Relaxed structures: R-3m NaHF2(01-12) on Pca21 HfO2(100)

3 cells of NaHF2(01-12) on 2 of HfO2(100), with [01-1-1] along [010]; the film is strained by +0.9% and +0.0% in the plane and +0.2% along its normal. The learned potential PET-MAD placed the film on the substrate, for up to three pairs of terminations. DFT then relaxed up to 6 Å on each side of the interface, with the rest of the substrate held and the rest of the film rigid, and the same atoms of each slab alone.

The interface (42 F, 21 H, 28 Hf, 21 Na and 56 O atoms), relaxed in r2SCAN+rVV10:
168
Lattice="5.0147 0 0 0 10.0742 0 0 0 50.4" pbc="T T F"
O 0.015 3.817 7.064
O 0.015 8.854 7.064
O 2.463 1.127 7.25
O 2.463 6.164 7.25
Hf 1.203 2.534 7.998
Hf 1.203 7.571 7.998
Hf 3.792 4.989 8.18
Hf 3.792 10.026 8.18
O 2.72 3.434 8.867
O 2.72 8.472 8.867
O 0.083 1.286 9.115
O 0.083 6.323 9.115
O 0.11 3.794 9.654
O 0.11 8.831 9.654
O 2.738 0.844 9.992
O 2.738 5.881 9.992
Hf 3.818 2.518 10.589
Hf 3.818 7.554 10.589
Hf 1.179 5.009 10.914
Hf 1.179 10.046 10.914
O 2.18 3.27 11.485
O 2.18 8.307 11.485
O 4.831 1.26 11.906
O 4.831 6.297 11.906
O 4.823 3.772 12.213
O 4.823 8.809 12.213
O 2.146 0.694 12.7
O 2.146 5.731 12.7
Hf 1.165 2.522 13.219
Hf 1.165 7.559 13.219
Hf 3.849 0.003 13.56
Hf 3.849 5.04 13.56
O 2.869 3.213 14.078
O 2.869 8.25 14.078
O 0.203 1.261 14.615
O 0.203 6.298 14.615
O 0.203 3.779 14.774
O 0.203 8.816 14.774
O 2.869 0.694 15.312
O 2.869 5.731 15.312
Hf 3.849 2.522 15.83
Hf 3.849 7.559 15.83
Hf 1.165 0.003 16.171
Hf 1.165 5.04 16.171
O 2.146 3.213 16.689
O 2.146 8.25 16.689
O 4.812 1.261 17.227
O 4.812 6.298 17.227
O 4.812 3.779 17.386
O 4.812 8.816 17.386
O 2.146 0.694 17.923
O 2.146 5.731 17.923
Hf 1.165 2.522 18.441
Hf 1.165 7.559 18.441
Hf 3.849 0.003 18.782
Hf 3.849 5.04 18.782
O 2.869 3.213 19.301
O 2.869 8.25 19.301
O 0.197 1.254 19.789
O 0.187 6.3 19.808
O 0.196 3.782 20.084
O 0.175 8.822 20.057
O 2.85 0.723 20.522
O 2.834 5.779 20.523
Hf 3.857 2.484 21.077
Hf 3.804 7.559 21.09
Hf 1.187 5.067 21.412
Hf 1.198 10.046 21.393
O 2.117 8.275 21.949
O 2.281 3.367 21.986
O 4.951 1.267 22.34
O 4.818 6.275 22.36
O 4.881 3.755 22.8
O 4.762 8.841 22.779
O 2.374 0.866 23.116
O 2.213 5.916 23.205
Hf 1.236 2.432 23.683
Hf 1.053 7.521 23.765
Hf 3.784 4.963 23.966
Hf 3.835 10.064 24.155
O 2.425 8.596 24.677
O 2.389 3.67 24.771
O 0.2 1.273 24.939
O 4.958 6.216 24.954
F 4.849 8.685 25.474
F 4.788 3.822 25.978
F 2.942 0.772 26.134
H 3.756 7.656 26.241
Na 1.397 5.308 26.489
H 3.813 3.787 26.668
Na 1.483 9.299 26.675
Na 1.322 2.292 26.793
H 4 0.816 26.905
F 3.252 7.346 27.009
F 2.993 3.851 27.374
F 4.7 0.765 27.649
F 1.477 5.744 28.84
F 1.675 9.113 28.945
F 1.611 2.249 29.104
H 0.479 5.734 29.362
Na 3.04 7.376 29.37
H 0.615 9.071 29.442
Na 3.198 0.677 29.468
H 0.571 2.317 29.541
Na 2.972 4.037 29.519
F 4.472 5.716 29.886
F 4.625 8.996 29.916
F 4.541 2.428 29.983
F 2.784 0.643 31.717
F 2.784 4.001 31.717
F 2.784 7.359 31.717
H 1.747 0.698 32.176
Na 4.256 2.378 32.175
H 1.747 4.056 32.176
Na 4.256 5.736 32.175
H 1.747 7.414 32.176
Na 4.256 9.094 32.175
F 0.713 0.757 32.635
F 0.713 4.115 32.635
F 0.713 7.473 32.635
F 3.931 2.322 34.4
F 3.931 5.68 34.4
F 3.931 9.038 34.4
Na 0.388 0.699 34.858
H 2.893 2.377 34.859
Na 0.388 4.057 34.858
H 2.893 5.735 34.859
Na 0.388 7.415 34.858
H 2.893 9.093 34.859
F 1.86 2.436 35.318
F 1.86 5.794 35.318
F 1.86 9.152 35.318
F 0.062 0.643 37.083
F 0.062 4.001 37.083
F 0.062 7.359 37.083
H 4.04 0.698 37.542
Na 1.535 2.378 37.541
H 4.04 4.056 37.542
Na 1.535 5.736 37.541
H 4.04 7.414 37.542
Na 1.535 9.094 37.541
F 3.006 0.757 38.001
F 3.006 4.115 38.001
F 3.006 7.473 38.001
F 1.286 2.407 39.802
F 1.286 5.765 39.802
F 1.286 9.123 39.802
H 0.229 2.408 40.214
H 0.229 5.766 40.214
H 0.229 9.124 40.214
Na 2.736 0.728 40.269
Na 2.736 4.086 40.269
Na 2.736 7.444 40.269
F 4.199 2.409 40.639
F 4.199 5.768 40.639
F 4.199 9.126 40.639
F 2.586 0.729 42.58
F 2.586 4.087 42.58
F 2.586 7.445 42.58
Na 4.058 2.408 42.886
Na 4.058 5.766 42.886
Na 4.058 9.124 42.886
H 1.468 0.728 42.968
H 1.468 4.086 42.968
H 1.468 7.444 42.968
F 0.431 0.729 43.298
F 0.431 4.087 43.298
F 0.431 7.445 43.298

The strained slab of R-3m NaHF2(01-12) alone (42 F, 21 H and 21 Na atoms), relaxed in r2SCAN+rVV10:
84
Lattice="5.0147 0 0 0 10.0742 0 0 0 30.24" pbc="T T F"
F 0.353 0.666 6.68
F 0.353 4.024 6.68
F 0.353 7.382 6.68
H 4.34 0.668 7.013
H 4.34 4.026 7.013
H 4.34 7.384 7.013
Na 1.749 2.345 7.103
Na 1.749 5.703 7.103
Na 1.749 9.061 7.103
F 3.209 0.666 7.407
F 3.209 4.024 7.407
F 3.209 7.382 7.407
F 1.595 2.345 9.342
F 1.595 5.703 9.342
F 1.595 9.061 9.342
Na 3.056 0.667 9.714
Na 3.056 4.025 9.714
Na 3.056 7.383 9.714
H 0.543 2.344 9.766
H 0.543 5.702 9.766
H 0.543 9.06 9.766
F 4.503 2.347 10.175
F 4.503 5.705 10.175
F 4.503 9.063 10.175
F 2.783 0.642 11.978
F 2.783 4 11.978
F 2.783 7.359 11.978
H 1.746 0.697 12.437
Na 4.255 2.377 12.436
H 1.746 4.056 12.437
Na 4.255 5.735 12.436
H 1.746 7.413 12.437
Na 4.255 9.093 12.436
F 0.712 0.756 12.896
F 0.712 4.115 12.896
F 0.712 7.473 12.896
F 3.929 2.321 14.661
F 3.929 5.679 14.661
F 3.929 9.038 14.661
Na 0.387 0.698 15.119
H 2.892 2.376 15.12
Na 0.387 4.056 15.119
H 2.892 5.734 15.12
Na 0.387 7.414 15.119
H 2.892 9.093 15.12
F 1.859 2.436 15.579
F 1.859 5.794 15.579
F 1.859 9.152 15.579
F 0.061 0.642 17.345
F 0.061 4 17.345
F 0.061 7.359 17.345
H 4.039 0.697 17.803
Na 1.533 2.377 17.802
H 4.039 4.056 17.803
Na 1.533 5.735 17.802
H 4.039 7.413 17.803
Na 1.533 9.093 17.802
F 3.005 0.756 18.262
F 3.005 4.115 18.262
F 3.005 7.473 18.262
F 1.284 2.407 20.064
F 1.284 5.765 20.064
F 1.284 9.123 20.064
Na 2.734 0.727 20.53
H 0.228 2.407 20.476
Na 2.734 4.085 20.53
H 0.228 5.765 20.476
Na 2.734 7.443 20.53
H 0.228 9.123 20.476
F 4.198 2.409 20.9
F 4.198 5.767 20.9
F 4.198 9.125 20.9
F 2.585 0.728 22.841
F 2.585 4.086 22.841
F 2.585 7.444 22.841
Na 4.057 2.407 23.147
Na 4.057 5.765 23.147
Na 4.057 9.123 23.147
H 1.466 0.727 23.23
H 1.466 4.085 23.23
H 1.466 7.444 23.23
F 0.429 0.728 23.56
F 0.429 4.086 23.56
F 0.429 7.444 23.56
